Relaxed surfaces of HfZr5C5 (Cm)

Miller indices refer to the conventional cell with roughly a = 5.8 Å, b = 10.0 Å, c = 5.8 Å, beta = 109.5°. A slab's termination, or an adsorbate's site, needn't be the most stable one. Unless it was free, the lattice is the bulk crystal's, which may come from another functional.

A (010) slab with C4Hf2Zr6 beyond the crystal's formula (C9Hf3Zr11), relaxed in r2SCAN:
23
Lattice="5.7771 0 0 1.9514 5.4353 0 0 0 24.9669" pbc="T T F"
Zr 2.926 4.049 7.621
Hf 4.805 1.383 7.681
C 5.774 0.005 9.021
C 3.867 2.71 9.112
Zr 1.916 1.347 9.292
Zr 5.809 4.085 9.286
Zr 4.796 1.391 10.784
C 6.747 2.729 10.825
Zr 2.93 4.042 10.766
C 4.845 5.425 10.825
Zr 2.024 1.426 12.483
C 3.873 2.728 12.483
Hf 5.697 4.01 12.483
C 6.747 2.729 14.141
C 4.845 5.425 14.142
Zr 4.796 1.391 14.183
Zr 2.93 4.042 14.201
Zr 1.916 1.347 15.675
Zr 5.809 4.085 15.681
C 5.774 0.005 15.946
C 3.867 2.71 15.855
Hf 4.805 1.383 17.286
Zr 2.926 4.049 17.346

A (010) slab with Hf2Zr2 beyond the crystal's formula (C20Hf6Zr22), relaxed in r2SCAN:
48
Lattice="5.775 0 0 1.8708 10.8745 0 0 0 24.9669" pbc="T T F"
Zr 2.868 4.016 7.647
Hf 4.637 6.911 7.646
C 2.869 8.145 7.634
Zr 6.861 9.375 7.577
Hf 0.926 1.433 7.7
C 3.825 5.447 9.016
C 1.872 10.87 9.003
C 1.902 2.718 9.121
C 5.729 8.151 9.082
Zr 3.854 1.341 9.277
Zr 5.737 4.104 9.287
Zr 1.928 6.812 9.256
Zr 3.76 9.496 9.259
C 2.916 0.022 10.823
Zr 0.981 1.392 10.79
C 4.79 2.709 10.823
Zr 2.838 4.049 10.774
C 6.696 5.437 10.829
Zr 4.811 6.824 10.795
C 2.838 8.15 10.829
Zr 6.652 9.49 10.776
Hf 3.757 1.435 12.483
C 1.922 2.714 12.483
Zr 5.836 4.01 12.483
Hf 1.795 6.86 12.483
C 5.747 8.153 12.483
Zr 3.893 9.461 12.483
C 2.916 0.022 14.144
C 4.79 2.709 14.144
C 6.696 5.437 14.138
C 2.838 8.15 14.138
Zr 0.981 1.392 14.177
Zr 2.838 4.049 14.193
Zr 4.811 6.824 14.172
Zr 6.652 9.49 14.19
Zr 3.854 1.341 15.69
Zr 5.737 4.104 15.68
Zr 1.928 6.812 15.711
Zr 3.76 9.496 15.708
C 1.902 2.718 15.846
C 5.729 8.151 15.885
C 3.825 5.447 15.951
C 1.872 10.87 15.964
Hf 0.926 1.433 17.267
Zr 2.868 4.016 17.32
Hf 4.637 6.911 17.321
C 2.869 8.145 17.333
Zr 6.861 9.375 17.39

A (010) slab with CHf3Zr7 beyond the crystal's formula (C26Hf8Zr32), relaxed in r2SCAN:
66
Lattice="5.775 0 0 1.8708 10.8745 0 0 0 29.9503" pbc="T T F"
Zr 2.928 3.973 7.632
Zr 6.667 9.541 7.636
Hf 0.942 1.348 7.699
Hf 4.72 6.868 7.682
C 3.827 5.431 9
C 0.007 0.001 9.089
C 1.893 2.705 9.101
C 5.74 8.139 9.089
Zr 3.884 1.381 9.22
Zr 3.753 9.469 9.202
Zr 5.732 4.075 9.292
Zr 1.911 6.787 9.281
Zr 6.74 9.451 10.732
Zr 0.894 1.415 10.765
Zr 2.834 4.024 10.753
C 0.944 5.445 10.82
Zr 4.809 6.846 10.767
C 2.828 8.153 10.846
C 4.798 2.7 10.86
Hf 3.785 1.494 12.537
C 1.925 2.708 12.495
Zr 5.854 4.029 12.481
Hf 1.792 6.859 12.481
C 5.747 8.16 12.49
Zr 3.868 9.399 12.519
C 2.897 0.014 14.093
C 4.782 2.716 14.142
C 0.945 5.453 14.14
C 2.856 8.158 14.135
Zr 1.014 1.382 14.199
Zr 2.816 4.068 14.224
Zr 4.833 6.823 14.222
Zr 6.636 9.504 14.201
Zr 5.704 4.068 15.726
Zr 1.945 6.823 15.728
Zr 3.749 9.504 15.749
Zr 3.901 1.382 15.751
C 1.894 2.716 15.808
C 3.833 5.453 15.811
C 5.743 8.158 15.815
C 0.01 0.014 15.857
Hf 0.898 1.494 17.413
Zr 6.756 9.399 17.431
C 4.812 2.708 17.455
Zr 2.966 4.029 17.469
Hf 4.68 6.859 17.469
C 2.859 8.16 17.46
C 1.91 2.7 19.09
C 3.831 5.445 19.13
C 5.716 8.153 19.104
Zr 3.781 1.415 19.185
Zr 5.721 4.024 19.197
Zr 1.922 6.846 19.183
Zr 3.853 9.451 19.219
Zr 0.997 1.381 20.73
Zr 2.844 4.075 20.658
Zr 4.798 6.787 20.669
Zr 6.64 9.469 20.748
C 4.78 2.705 20.849
C 2.894 0.001 20.861
C 2.853 8.139 20.862
C 0.939 5.431 20.95
Hf 3.829 1.348 22.251
Zr 5.816 3.973 22.318
Hf 1.832 6.868 22.269
Zr 3.779 9.541 22.314

A (010) slab with CHfZr5 beyond the crystal's formula (C26Hf6Zr30), relaxed in r2SCAN:
62
Lattice="5.775 0 0 1.8708 10.8745 0 0 0 29.9503" pbc="T T F"
Zr 6.65 9.518 7.727
Hf 0.976 1.357 7.767
C 0.001 0.001 9.097
C 1.835 2.665 9.206
C 5.803 8.207 9.204
Zr 3.832 1.35 9.296
Zr 5.75 3.977 9.298
Zr 1.896 6.891 9.293
Zr 3.811 9.529 9.302
C 0.943 5.444 10.691
C 4.768 2.75 10.806
Zr 2.788 3.994 10.794
Zr 4.86 6.879 10.792
C 2.863 8.104 10.803
Zr 6.694 9.536 10.84
C 2.896 0.01 10.863
Zr 0.95 1.337 10.852
Hf 3.741 1.428 12.499
C 1.923 2.729 12.482
Zr 5.83 4.014 12.491
Hf 1.813 6.864 12.494
C 5.748 8.129 12.481
Zr 3.902 9.448 12.497
C 2.894 0.008 14.15
C 0.943 5.446 14.124
Zr 0.997 1.389 14.225
C 4.791 2.718 14.153
Zr 2.816 4.064 14.215
Zr 4.827 6.81 14.211
C 2.84 8.141 14.151
Zr 6.647 9.485 14.228
Zr 3.884 1.389 15.726
Zr 5.703 4.064 15.735
Zr 1.94 6.81 15.739
Zr 3.76 9.485 15.723
C 0.007 0.008 15.801
C 1.903 2.718 15.798
C 3.831 5.446 15.826
C 5.728 8.141 15.799
Hf 0.854 1.428 17.451
C 4.81 2.729 17.468
Zr 2.943 4.014 17.459
Hf 4.701 6.864 17.457
C 2.861 8.129 17.469
Zr 6.789 9.448 17.454
C 0.008 0.01 19.088
Zr 3.838 1.337 19.098
C 1.88 2.75 19.145
C 5.75 8.104 19.148
Zr 3.807 9.536 19.11
Zr 5.676 3.994 19.156
Zr 1.972 6.879 19.158
C 3.83 5.444 19.259
Zr 6.698 9.529 20.649
Zr 0.944 1.35 20.654
C 4.723 2.665 20.744
Zr 2.862 3.977 20.652
Zr 4.784 6.891 20.657
C 2.916 8.207 20.747
C 2.889 0.001 20.853
Hf 3.863 1.357 22.183
Zr 3.762 9.518 22.223

A (010) slab with Zr4 beyond the crystal's formula (C10Hf2Zr14), relaxed in r2SCAN:
26
Lattice="5.7771 0 0 1.9514 5.4353 0 0 0 26.4834" pbc="T T F"
Zr 4.754 1.315 7.6
Zr 2.971 4.117 7.609
C 5.77 0.013 9.022
C 3.874 2.705 9.026
Zr 1.96 1.318 9.155
Zr 5.768 4.117 9.154
C 2.901 0.008 10.769
Hf 4.733 1.302 10.76
Zr 2.991 4.128 10.752
C 5.771 0.008 12.41
C 3.869 2.706 12.412
Zr 1.94 1.301 12.49
Zr 5.787 4.128 12.485
Zr 4.811 1.41 13.999
Zr 2.916 4.018 13.993
C 6.747 2.725 14.074
C 4.844 5.424 14.072
Zr 2.015 1.41 15.731
C 3.877 2.726 15.714
Hf 5.709 4.019 15.724
Zr 4.792 1.4 17.33
Zr 2.936 4.035 17.328
C 6.746 2.731 17.462
C 4.85 5.422 17.457
Zr 1.995 1.399 18.875
Zr 5.73 4.032 18.883

A (010) slab with C2Zr8 beyond the crystal's formula (C22Hf4Zr28), relaxed in r2SCAN:
54
Lattice="5.775 0 0 1.8708 10.8745 0 0 0 26.6107" pbc="T T F"
Zr 0.82 1.426 7.641
C 4.796 2.717 7.659
Zr 2.999 4.007 7.651
Zr 4.729 6.866 7.681
Zr 6.73 9.443 7.693
C 0.003 0.019 9.078
C 1.904 2.704 9.051
C 3.836 5.433 9.077
C 5.724 8.139 9.108
Zr 3.874 1.403 9.187
Zr 5.723 4.027 9.189
Zr 1.93 6.836 9.197
Zr 3.761 9.472 9.198
Hf 0.869 1.413 10.84
C 4.81 2.707 10.819
Zr 2.945 4.021 10.836
Hf 4.694 6.865 10.828
C 2.858 8.144 10.839
Zr 6.766 9.443 10.822
C 5.773 0.007 12.465
Zr 3.884 1.379 12.549
C 1.901 2.707 12.472
C 3.835 5.44 12.464
Zr 1.938 6.819 12.547
C 5.724 8.145 12.477
Zr 5.705 4.052 12.554
Zr 3.747 9.486 12.552
C 2.885 0.007 14.146
Zr 0.996 1.379 14.061
C 4.788 2.707 14.139
Zr 2.818 4.052 14.057
C 0.947 5.44 14.147
Zr 4.825 6.819 14.064
C 2.836 8.145 14.133
Zr 6.635 9.486 14.059
Hf 3.757 1.413 15.771
C 1.923 2.707 15.792
Zr 5.833 4.021 15.775
Hf 1.806 6.865 15.783
C 5.745 8.144 15.772
Zr 3.879 9.443 15.789
Zr 0.986 1.403 17.423
Zr 2.836 4.027 17.422
Zr 4.817 6.836 17.414
Zr 6.649 9.472 17.412
C 2.891 0.019 17.533
C 0.948 5.433 17.533
C 2.836 8.139 17.503
C 4.791 2.704 17.56
Zr 1.841 6.866 18.93
Zr 3.843 9.443 18.918
Zr 3.708 1.426 18.969
C 1.908 2.717 18.952
Zr 5.887 4.007 18.96

A (010) slab with C4Zr10 beyond the crystal's formula (C24Hf4Zr30), relaxed in r2SCAN:
58
Lattice="5.775 0 0 1.8708 10.8745 0 0 0 29.9503" pbc="T T F"
Zr 2.885 4.066 7.769
C 1.99 2.74 9.196
C 3.776 5.424 9.155
Zr 3.855 1.437 9.303
Zr 5.755 4.087 9.303
Zr 1.937 6.7 9.303
Zr 3.798 9.519 9.369
C 2.905 0.004 10.738
C 2.817 8.165 10.735
Zr 1.045 1.44 10.808
C 4.828 2.677 10.819
C 6.714 5.466 10.808
Zr 4.75 6.777 10.812
Zr 2.88 4.071 10.877
Zr 6.646 9.467 10.875
Hf 3.77 1.419 12.495
C 1.923 2.694 12.483
Zr 5.846 4.005 12.499
Hf 1.777 6.865 12.497
C 5.746 8.157 12.489
Zr 3.875 9.442 12.492
C 2.887 -0.001 14.133
C 6.711 5.445 14.14
C 2.83 8.144 14.143
Zr 1.001 1.371 14.219
C 4.795 2.7 14.158
Zr 2.822 4.048 14.228
Zr 4.811 6.823 14.213
Zr 6.633 9.489 14.225
Zr 3.889 1.371 15.731
Zr 5.709 4.048 15.722
Zr 1.924 6.823 15.738
Zr 3.745 9.489 15.726
C 0 -0.001 15.818
C 1.908 2.7 15.792
C 3.823 5.445 15.81
C 5.718 8.144 15.808
Hf 0.882 1.419 17.456
C 4.811 2.694 17.467
Zr 2.958 4.005 17.451
Hf 4.665 6.865 17.453
C 2.858 8.157 17.461
Zr 6.763 9.442 17.458
Zr 3.933 1.44 19.142
C 1.941 2.677 19.131
Zr 5.768 4.071 19.073
C 3.826 5.466 19.143
Zr 1.862 6.777 19.138
Zr 3.758 9.467 19.075
C 0.018 0.004 19.212
C 5.704 8.165 19.215
Zr 0.967 1.437 20.647
Zr 2.867 4.087 20.647
Zr 4.825 6.7 20.647
Zr 6.686 9.519 20.582
C 4.877 2.74 20.755
C 6.663 5.424 20.795
Zr 5.772 4.066 22.182

A (010) slab with C3HfZr7 beyond the crystal's formula (C28Hf6Zr32), relaxed in r2SCAN:
66
Lattice="5.775 0 0 1.8708 10.8745 0 0 0 29.9503" pbc="T T F"
Hf 0.963 1.401 7.708
Zr 2.995 4.051 7.687
Zr 6.588 9.507 7.695
C 5.758 0.011 9.033
C 1.933 2.713 9.114
C 3.78 5.343 9.109
C 5.786 8.252 9.167
Zr 3.859 1.348 9.317
Zr 5.733 4.078 9.294
Zr 1.925 6.785 9.267
Zr 3.795 9.544 9.292
Zr 4.823 6.845 10.698
Zr 0.982 1.393 10.785
Zr 2.838 4.033 10.81
C 0.944 5.465 10.778
C 2.858 8.119 10.776
Zr 6.696 9.51 10.818
C 2.897 0.001 10.853
C 4.793 2.722 10.854
Hf 3.745 1.424 12.494
C 1.918 2.707 12.498
Zr 5.841 4.006 12.49
Hf 1.791 6.862 12.483
C 5.748 8.135 12.472
Zr 3.905 9.436 12.484
C 6.709 5.444 14.134
C 4.767 10.868 14.145
Zr 0.995 1.375 14.22
C 4.791 2.704 14.162
Zr 2.815 4.05 14.222
Zr 4.82 6.806 14.204
C 2.837 8.136 14.151
Zr 6.642 9.479 14.226
Zr 3.882 1.375 15.731
Zr 5.703 4.05 15.728
Zr 1.933 6.806 15.747
Zr 3.755 9.479 15.725
C 1.903 2.704 15.788
C 3.822 5.444 15.817
C 5.725 8.136 15.8
C 1.88 10.868 15.806
Hf 0.857 1.424 17.457
C 4.805 2.707 17.452
Zr 2.954 4.006 17.461
Hf 4.679 6.862 17.467
C 2.86 8.135 17.478
Zr 6.792 9.436 17.466
C 0.009 0.001 19.097
C 1.905 2.722 19.096
Zr 5.725 4.033 19.14
Zr 3.809 9.51 19.133
Zr 3.869 1.393 19.165
C 3.831 5.465 19.172
C 5.745 8.119 19.175
Zr 1.935 6.845 19.252
Zr 0.972 1.348 20.633
Zr 2.846 4.078 20.656
Zr 4.812 6.785 20.683
Zr 6.683 9.544 20.659
C 4.82 2.713 20.836
C 6.668 5.343 20.841
C 2.899 8.252 20.784
C 2.871 0.011 20.917
Hf 3.851 1.401 22.242
Zr 5.882 4.051 22.263
Zr 3.701 9.507 22.255

A (010) slab with C2Zr4 beyond the crystal's formula (C12Hf2Zr14), relaxed in r2SCAN:
28
Lattice="5.7771 0 0 1.9514 5.4353 0 0 0 26.6107" pbc="T T F"
Zr 4.68 1.256 7.633
Zr 3.047 4.176 7.644
C 4.837 5.433 7.681
C 5.771 0.011 9.063
C 3.874 2.706 9.057
Zr 1.962 1.319 9.189
Zr 5.769 4.116 9.188
C 2.902 0.008 10.821
Hf 4.732 1.298 10.843
Zr 2.994 4.132 10.84
C 5.772 0.008 12.457
C 3.87 2.705 12.471
Zr 1.939 1.304 12.556
Zr 5.79 4.124 12.552
Zr 4.814 1.406 14.059
Zr 2.914 4.022 14.054
C 4.845 5.423 14.14
C 6.748 2.726 14.153
Zr 2.018 1.414 15.771
C 3.877 2.726 15.79
Hf 5.708 4.015 15.768
Zr 4.793 1.399 17.423
Zr 2.938 4.036 17.422
C 6.747 2.729 17.548
C 4.85 5.424 17.553
C 3.861 2.716 18.93
Zr 2.071 1.458 18.966
Zr 5.656 3.974 18.978

A (010) slab with CHfZr beyond the crystal's formula (C11Hf3Zr11), relaxed in r2SCAN:
25
Lattice="5.7771 0 0 1.9514 5.4353 0 0 0 24.9669" pbc="T T F"
Hf 4.631 1.263 7.648
Zr 3.124 4.191 7.577
C 2.899 0.015 7.663
C 7.725 5.433 8.99
C 3.861 2.708 9.092
Zr 1.93 1.317 9.26
Zr 5.793 4.107 9.253
Zr 4.809 1.402 10.798
C 6.743 2.725 10.833
Zr 2.911 4.023 10.782
C 4.842 5.422 10.832
Zr 2.013 1.414 12.483
C 3.868 2.727 12.483
Hf 5.7 4.016 12.483
C 6.743 2.725 14.134
C 4.842 5.422 14.135
Zr 4.809 1.402 14.169
Zr 2.911 4.023 14.185
Zr 1.93 1.317 15.706
Zr 5.793 4.107 15.714
C 3.861 2.708 15.875
C 7.725 5.433 15.976
C 2.899 0.015 17.304
Hf 4.631 1.263 17.319
Zr 3.124 4.191 17.39

A (010) slab with Zr2 beyond the crystal's formula (C20Hf4Zr22), relaxed in r2SCAN:
46
Lattice="5.775 0 0 1.8708 10.8745 0 0 0 24.9669" pbc="T T F"
Zr 3.07 3.994 7.637
Hf 0.791 1.484 7.652
C 4.827 2.737 7.655
Zr 6.613 9.464 7.701
C 5.769 0.01 9.015
C 1.909 2.703 9.084
C 3.781 5.336 9.115
C 5.798 8.24 9.167
Zr 3.865 1.375 9.263
Zr 5.69 4.046 9.3
Zr 1.953 6.783 9.286
Zr 3.805 9.538 9.285
Zr 4.843 6.833 10.716
Zr 0.988 1.373 10.797
C 4.791 2.706 10.844
Zr 2.816 4.035 10.808
C 0.963 5.48 10.794
C 2.867 8.12 10.782
Zr 6.69 9.51 10.822
C 4.747 10.858 10.831
Hf 3.746 1.407 12.483
C 1.913 2.701 12.483
Zr 5.832 4.009 12.483
Hf 1.802 6.867 12.483
C 5.757 8.136 12.483
Zr 3.907 9.425 12.483
C 4.791 2.706 14.123
Zr 6.69 9.51 14.144
C 4.747 10.858 14.136
Zr 0.988 1.373 14.17
Zr 2.816 4.035 14.159
C 0.963 5.48 14.173
C 2.867 8.12 14.185
Zr 4.843 6.833 14.251
Zr 3.865 1.375 15.704
Zr 5.69 4.046 15.667
Zr 1.953 6.783 15.68
Zr 3.805 9.538 15.682
C 5.798 8.24 15.799
C 1.909 2.703 15.883
C 3.781 5.336 15.852
C 5.769 0.01 15.951
Hf 0.791 1.484 17.315
C 4.827 2.737 17.311
Zr 3.07 3.994 17.33
Zr 6.613 9.464 17.265
